Relaxed structures: Fm-3m Li2Se(111) on F-43m InP(111)A

4 cells of Li2Se(111) on 4 of InP(111)A, with [1-10] along [10-1]; the film is strained by −1.1% and −1.1% in the plane and +0.5% along its normal. The learned potential PET-MAD placed the film on the substrate, for up to three pairs of terminations. DFT then relaxed up to 6 Å on each side of the interface, with the rest of the substrate held and the rest of the film rigid, and the same atoms of each slab alone.

The interface (28 In, 48 Li, 28 P and 24 Se atoms), relaxed in r2SCAN+rVV10:
128
Lattice="8.3241 0 0 4.162 7.2089 0 0 0 56" pbc="T T F"
In 2.091 1.188 6.504
P 10.403 6.006 7.582
P 4.054 2.339 7.798
P 8.445 2.329 7.79
P 6.247 6.134 7.802
In 6.249 3.601 8.314
In 10.407 3.769 8.725
In 8.472 7.128 8.729
In 12.339 7.119 8.726
P 6.243 3.603 11.009
P 2.084 3.61 11.255
P 4.159 7.205 11.253
P 8.328 7.207 11.255
In 2.081 1.202 12.023
In 6.243 1.202 12.023
In 4.162 4.806 12.023
In 8.324 4.806 12.023
P 2.081 1.202 14.572
P 6.243 1.202 14.572
P 4.162 4.806 14.572
P 8.324 4.806 14.572
In 4.162 2.403 15.421
In 8.324 2.403 15.421
In 6.243 6.007 15.421
In 10.405 6.007 15.421
P 4.162 2.403 17.97
P 8.324 2.403 17.97
P 6.243 6.007 17.97
P 10.405 6.007 17.97
In 0 0 18.819
In 4.162 0 18.819
In 2.081 3.604 18.819
In 6.243 3.604 18.819
P 0 0 21.368
P 4.162 0 21.368
P 2.081 3.604 21.368
P 6.243 3.604 21.368
In 2.081 1.202 22.218
In 6.243 1.202 22.218
In 4.162 4.806 22.218
In 8.324 4.806 22.218
P 2.071 1.194 24.758
P 6.249 1.196 24.758
P 4.162 4.811 24.758
P 8.327 4.807 24.781
In 4.158 2.399 25.548
In 8.32 2.393 25.633
In 6.233 6.007 25.635
In 10.415 6.011 25.64
P 4.152 2.393 28.127
P 8.312 2.122 28.174
P 5.996 6.131 28.176
P 10.663 6.154 28.183
In 10.257 3.686 28.548
In 8.323 7.034 28.549
In 6.372 3.675 28.551
Li 8.317 2.185 30.65
Li 4.152 2.388 30.671
Li 6.061 6.095 30.652
Li 10.572 6.094 30.657
Se 6.24 3.592 31.495
Se 10.394 3.593 31.497
Se 8.317 7.19 31.497
Se 4.156 7.194 31.769
Li 8.317 4.791 32.346
Li 6.245 1.182 32.45
Li 2.066 1.182 32.45
Li 4.155 4.801 32.45
Li 6.237 3.589 34.141
Li 10.393 3.589 34.141
Li 8.315 7.188 34.141
Li 4.154 7.192 34.22
Se 2.089 1.194 35.039
Se 6.219 1.194 35.039
Se 4.154 4.77 35.039
Se 8.316 4.789 34.992
Li 4.155 2.386 35.895
Li 8.317 2.386 35.895
Li 6.236 5.991 35.895
Li 10.398 5.991 35.895
Li 2.074 1.185 37.617
Li 6.236 1.185 37.617
Li 4.155 4.789 37.617
Li 8.317 4.789 37.617
Se 4.155 2.386 38.485
Se 8.317 2.386 38.485
Se 6.236 5.991 38.485
Se 10.398 5.991 38.485
Li 2.074 3.588 39.352
Li 6.236 3.588 39.352
Li 4.155 7.192 39.352
Li 8.317 7.192 39.352
Li 4.155 2.386 41.074
Li 8.317 2.386 41.074
Li 6.236 5.991 41.074
Li 10.398 5.991 41.074
Se 2.074 3.588 41.941
Se 6.236 3.588 41.941
Se 4.155 7.192 41.941
Se 8.317 7.192 41.941
Li 2.074 1.185 42.809
Li 6.236 1.185 42.809
Li 4.155 4.789 42.809
Li 8.317 4.789 42.809
Li 2.074 3.588 44.53
Li 6.236 3.588 44.53
Li 4.155 7.192 44.53
Li 8.317 7.192 44.53
Se 2.071 1.186 45.377
Se 6.234 1.186 45.377
Se 4.153 4.79 45.377
Se 8.315 4.79 45.377
Li 4.154 2.388 46.258
Li 8.316 2.388 46.258
Li 6.235 5.993 46.258
Li 10.397 5.993 46.258
Li 2.078 1.181 47.947
Li 6.24 1.181 47.947
Li 4.159 4.785 47.947
Li 8.321 4.785 47.947
Se 4.156 2.387 48.855
Se 8.318 2.387 48.855
Se 6.237 5.991 48.855
Se 10.399 5.991 48.855
Li 2.076 3.587 49.553
Li 6.238 3.587 49.553
Li 4.157 7.191 49.553
Li 8.319 7.191 49.553

The strained slab of Fm-3m Li2Se(111) alone (48 Li and 24 Se atoms), relaxed in r2SCAN+rVV10:
72
Lattice="8.3241 0 0 4.162 7.2089 0 0 0 32" pbc="T T F"
Li 4.153 2.383 6.666
Li 8.316 2.384 6.666
Li 6.234 5.988 6.667
Li 10.396 5.988 6.666
Se 2.071 3.583 7.36
Se 6.234 3.583 7.359
Se 4.153 7.187 7.36
Se 8.315 7.187 7.359
Li 2.071 1.181 8.263
Li 6.234 1.181 8.263
Li 4.153 4.785 8.263
Li 8.314 4.786 8.263
Li 2.069 3.583 9.948
Li 6.233 3.583 9.948
Li 4.151 7.187 9.945
Li 8.313 7.187 9.948
Se 2.068 1.179 10.83
Se 6.231 1.179 10.83
Se 4.149 4.784 10.83
Se 8.311 4.784 10.83
Li 4.148 2.381 11.676
Li 8.311 2.381 11.676
Li 6.23 5.986 11.676
Li 10.392 5.986 11.676
Li 2.067 1.179 13.398
Li 6.23 1.179 13.398
Li 4.149 4.784 13.398
Li 8.311 4.784 13.398
Se 4.148 2.381 14.266
Se 8.31 2.381 14.266
Se 6.229 5.986 14.266
Se 10.392 5.986 14.266
Li 6.23 3.583 15.133
Li 10.392 3.583 15.133
Li 8.311 7.187 15.133
Li 12.473 7.187 15.133
Li 4.148 2.381 16.855
Li 8.311 2.381 16.855
Li 6.23 5.985 16.855
Li 10.392 5.985 16.855
Se 6.229 3.583 17.722
Se 10.392 3.583 17.722
Se 8.31 7.187 17.722
Se 12.473 7.187 17.722
Li 2.067 1.179 18.59
Li 6.23 1.179 18.59
Li 4.149 4.784 18.59
Li 8.311 4.784 18.59
Li 6.23 3.583 20.311
Li 10.392 3.583 20.311
Li 8.311 7.187 20.311
Li 12.473 7.187 20.311
Se 2.065 1.181 21.158
Se 6.227 1.181 21.158
Se 4.146 4.785 21.158
Se 8.308 4.785 21.158
Li 4.148 2.383 22.039
Li 8.31 2.383 22.039
Li 6.229 5.987 22.039
Li 10.391 5.987 22.039
Li 2.072 1.175 23.728
Li 6.234 1.175 23.728
Li 4.153 4.78 23.728
Li 8.315 4.78 23.728
Se 4.15 2.381 24.636
Se 8.312 2.381 24.636
Se 6.231 5.986 24.636
Se 10.393 5.986 24.636
Li 2.069 3.581 25.334
Li 6.231 3.581 25.334
Li 4.15 7.186 25.334
Li 8.312 7.186 25.334

The interface (28 In, 48 Li, 28 P and 24 Se atoms), relaxed in r2SCAN+rVV10:
128
Lattice="8.3241 0 0 4.162 7.2089 0 0 0 57.6" pbc="T T F"
P 4.209 2.432 7.125
P 8.28 2.431 7.122
P 6.242 5.951 7.122
In 0.385 0.223 8.223
In 3.786 0.215 8.216
In 2.081 3.165 8.222
In 6.245 3.604 8.198
P 10.407 3.626 10.732
P 8.344 7.197 10.731
P 12.468 7.197 10.733
P 6.245 3.603 10.759
In 2.082 1.201 11.598
In 6.243 1.217 11.583
In 4.178 4.798 11.583
In 8.311 4.798 11.582
P 2.081 1.202 14.138
P 6.243 1.202 14.138
P 4.162 4.806 14.138
P 8.324 4.806 14.138
In 4.162 2.403 14.988
In 8.324 2.403 14.988
In 6.243 6.007 14.988
In 10.405 6.007 14.988
P 4.162 2.403 17.537
P 8.324 2.403 17.537
P 6.243 6.007 17.537
P 10.405 6.007 17.537
In 0 0 18.386
In 4.162 0 18.386
In 2.081 3.604 18.386
In 6.243 3.604 18.386
P 0 0 20.935
P 4.162 0 20.935
P 2.081 3.604 20.935
P 6.243 3.604 20.935
In 2.081 1.202 21.785
In 6.243 1.202 21.785
In 4.162 4.806 21.785
In 8.324 4.806 21.785
P 2.081 1.202 24.333
P 6.243 1.202 24.333
P 4.162 4.806 24.333
P 8.324 4.806 24.333
In 4.166 2.405 25.134
In 8.318 2.406 25.143
In 6.242 6 25.139
In 10.405 6.008 25.303
P 4.316 2.487 27.644
P 8.194 2.48 27.66
P 6.249 5.848 27.652
P 10.415 6.011 28.042
In 0.187 0.101 28.402
In 3.995 0.104 28.398
In 2.094 3.406 28.39
In 6.247 3.607 29.135
P 2.115 1.192 30.293
Li 2.141 3.629 31.694
Li 4.17 7.143 31.698
Li 8.431 7.146 31.691
Li 6.303 3.572 31.783
Se 6.302 1.145 32.596
Se 2.139 1.166 32.646
Se 4.199 4.784 32.603
Se 8.405 4.784 32.599
Li 4.312 2.421 33.473
Li 8.298 2.42 33.474
Li 6.304 5.87 33.474
Li 10.465 5.975 33.494
Li 6.303 1.135 35.166
Li 4.193 4.789 35.169
Li 8.414 4.789 35.167
Li 2.14 1.169 35.37
Se 4.223 2.37 36.06
Se 8.385 2.37 36.061
Se 6.305 5.975 36.061
Se 10.466 5.975 36.1
Li 2.143 3.572 36.946
Li 6.305 3.572 36.946
Li 4.224 7.177 36.946
Li 8.386 7.177 36.946
Li 4.224 2.371 38.668
Li 8.386 2.371 38.668
Li 6.305 5.975 38.668
Li 10.467 5.975 38.668
Se 2.143 3.572 39.535
Se 6.305 3.572 39.535
Se 4.224 7.177 39.535
Se 8.386 7.177 39.535
Li 2.143 1.169 40.403
Li 6.305 1.169 40.403
Li 4.224 4.774 40.403
Li 8.386 4.774 40.403
Li 2.143 3.572 42.124
Li 6.305 3.572 42.124
Li 4.224 7.177 42.124
Li 8.386 7.177 42.124
Se 2.143 1.169 42.992
Se 6.305 1.169 42.992
Se 4.224 4.774 42.992
Se 8.386 4.774 42.992
Li 4.224 2.371 43.859
Li 8.386 2.371 43.859
Li 6.305 5.975 43.859
Li 10.467 5.975 43.859
Li 2.143 1.169 45.581
Li 6.305 1.169 45.581
Li 4.224 4.774 45.581
Li 8.386 4.774 45.581
Se 4.222 2.372 46.428
Se 8.384 2.372 46.428
Se 6.303 5.976 46.428
Se 10.465 5.976 46.428
Li 2.143 3.574 47.309
Li 6.305 3.574 47.309
Li 4.224 7.178 47.309
Li 8.386 7.178 47.309
Li 4.229 2.367 48.998
Li 8.391 2.367 48.998
Li 6.31 5.971 48.998
Li 10.472 5.971 48.998
Se 2.144 3.572 49.906
Se 6.307 3.572 49.906
Se 4.226 7.177 49.906
Se 8.388 7.177 49.906
Li 2.145 1.168 50.604
Li 6.307 1.168 50.604
Li 4.226 4.773 50.604
Li 8.388 4.773 50.604
